Relaxed surfaces of MgAl2O6Ag3Au6 (Cm)

Miller indices refer to the conventional cell with roughly a = 5.1 Å, b = 8.8 Å, c = 11.0 Å, beta = 98.9°. A slab's termination, or an adsorbate's site, needn't be the most stable one. Unless it was free, the lattice is the bulk crystal's, which may come from another functional.

A (10-1) slab (15 Ag, 10 Al, 30 Au, 5 Mg and 30 O atoms), relaxed in r2SCAN with the first 24 atoms held:
90
Lattice="8.8306 0 0 0 11.2513 0 0 0 25.2694" pbc="T T F"
O 4.415 1.193 10.606
O 1.59 1.192 10.772
O 7.241 1.192 10.772
O 2.86 10.804 12.065
O 5.971 10.804 12.065
O 0 10.915 12.236
Au 0 3.975 12.53
Ag 2.957 3.952 12.506
Ag 5.874 3.952 12.506
Al 1.473 0.779 12.618
Al 7.358 0.779 12.618
Au 1.465 6.393 12.607
Au 4.415 6.398 12.605
Au 7.365 6.393 12.607
Mg 4.415 0.788 12.651
Ag 0 8.849 12.688
Au 2.929 8.818 12.687
Au 5.901 8.818 12.687
O 0 1.967 13.038
O 2.825 1.966 13.205
O 6.005 1.966 13.205
O 1.555 0.326 14.497
O 7.275 0.326 14.497
O 4.415 0.437 14.668
O 2.799 9.236 7.25
O 6.032 9.236 7.25
O 0 9.353 7.368
Au 2.892 7.246 7.724
Au 5.939 7.246 7.724
Ag 0 7.264 7.739
Ag 2.933 2.448 7.787
Ag 5.898 2.448 7.787
Au 0 2.459 7.796
Au 1.463 4.838 7.817
Au 7.367 4.838 7.817
Au 4.415 4.899 7.809
Mg 4.415 10.315 7.801
Al 1.454 10.316 7.904
Al 7.376 10.316 7.904
O 0 0.368 8.038
O 2.815 0.35 8.214
O 6.015 0.35 8.214
O 1.537 10.043 9.712
O 7.294 10.043 9.712
O 4.415 10.149 9.804
Mg 0 0.049 10.235
Al 2.949 0.008 10.186
Al 5.882 0.008 10.186
Ag 1.459 3.213 10.164
Au 4.415 3.23 10.154
Ag 7.372 3.213 10.164
Au 2.953 5.647 10.199
Au 5.877 5.647 10.199
Au 0 5.658 10.204
Ag 4.415 8.069 10.234
Au 1.488 8.019 10.255
Au 7.342 8.019 10.255
Ag 1.462 4.754 14.95
Ag 7.369 4.754 14.95
Au 4.415 4.753 15.033
Au 2.957 7.129 15.028
Au 5.874 7.129 15.028
Au 0 7.168 15.003
Ag 4.415 9.593 15.015
Mg 0 1.541 15.065
Al 2.95 1.547 15.055
Al 5.881 1.547 15.055
Au 1.473 9.57 15.055
Au 7.358 9.57 15.055
O 4.415 2.727 15.479
O 1.569 2.724 15.555
O 7.261 2.724 15.555
O 2.834 1.143 17.026
O 5.996 1.143 17.026
O 0 1.345 17.355
Al 1.457 2.533 17.355
Al 7.373 2.533 17.355
Au 0 5.668 17.419
Au 1.493 7.987 17.403
Au 4.415 7.983 17.402
Au 7.338 7.987 17.403
Au 2.953 10.35 17.425
Au 5.877 10.35 17.425
Mg 4.415 2.475 17.529
Ag 2.934 5.52 17.515
Ag 5.896 5.52 17.515
Ag 0 10.431 17.458
O 0 3.665 17.747
O 2.79 3.492 18.066
O 6.041 3.492 18.066

A (131) slab (15 Ag, 10 Al, 30 Au, 5 Mg and 30 O atoms), relaxed in r2SCAN with the first 24 atoms held:
90
Lattice="8.8394 0 0 2.9496 11.2465 0 0 0 25.3067" pbc="T T F"
O 4.416 0.363 10.635
O 7.279 0.319 10.773
O 1.598 0.362 10.814
O 2.866 2.002 12.1
O 6.008 1.96 12.062
O 8.837 1.898 12.257
Au 2.907 8.838 12.491
Au 5.839 8.831 12.514
Ag 8.801 8.861 12.516
Al 7.365 0.775 12.649
Au 4.405 6.391 12.646
Au 7.357 6.394 12.636
Au 10.3 6.397 12.642
Al 1.471 0.774 12.651
Mg 4.448 0.768 12.666
Ag 5.888 3.941 12.776
Ag 8.848 3.948 12.754
Au 2.973 3.955 12.783
O 2.949 10.839 13.066
O 5.812 10.795 13.204
O 8.97 10.839 13.245
O 1.592 1.19 14.493
O 7.288 1.232 14.531
O 4.42 1.128 14.688
O 6.061 3.521 7.236
O 2.819 3.558 7.284
O 8.852 3.509 7.456
Mg 4.458 2.478 7.806
Au 2.924 5.53 7.823
Ag 5.87 5.531 7.763
Ag 8.814 5.591 7.756
Au 4.387 7.944 7.836
Au 7.318 7.983 7.832
Au 10.321 7.955 7.842
Au 5.814 10.339 7.792
Au 2.925 10.366 7.788
Ag 8.821 10.361 7.793
Al 1.458 2.501 7.932
Al 7.381 2.504 7.924
O 8.84 1.217 8.015
O 2.842 1.162 8.187
O 6.036 1.188 8.29
O 1.574 2.718 9.72
O 7.309 2.758 9.747
O 4.415 2.657 9.825
Al 2.951 1.545 10.223
Al 5.887 1.539 10.211
Mg 8.865 1.509 10.248
Au 2.934 7.127 10.224
Au 5.876 7.126 10.222
Au 8.811 7.142 10.217
Ag 4.379 9.589 10.171
Au 7.321 9.578 10.169
Au 10.261 9.567 10.16
Ag 1.447 4.745 10.328
Ag 4.414 4.726 10.274
Au 7.376 4.756 10.323
Au 2.929 5.642 15.032
Au 10.263 8.03 14.956
Ag 4.384 8.056 14.953
Au 7.326 8.063 14.969
Mg 0.027 0.018 15.077
Al 2.955 0.004 15.075
Al 5.887 0.008 15.089
Ag 1.438 3.202 15.118
Ag 4.423 3.209 15.113
Au 7.39 3.215 15.141
Au 5.882 5.662 15.058
Au 8.808 5.662 15.062
O 7.367 10.08 15.501
O 10.251 10.036 15.562
O 4.534 10.08 15.589
O 6.035 0.373 17.003
O 2.849 0.399 17.104
O 8.842 0.234 17.348
Au 1.443 4.813 17.434
Au 7.341 4.883 17.421
Au 2.911 7.168 17.434
Al 4.405 10.273 17.372
Al 10.328 10.282 17.38
Ag 5.858 2.44 17.485
Ag 8.828 2.392 17.522
Au 2.93 2.454 17.477
Au 4.396 4.828 17.466
Au 5.84 7.259 17.518
Ag 8.84 7.292 17.545
Mg 7.406 10.315 17.528
O 2.959 9.174 17.815
O 5.761 9.255 18.045
O 9.014 9.31 18.111
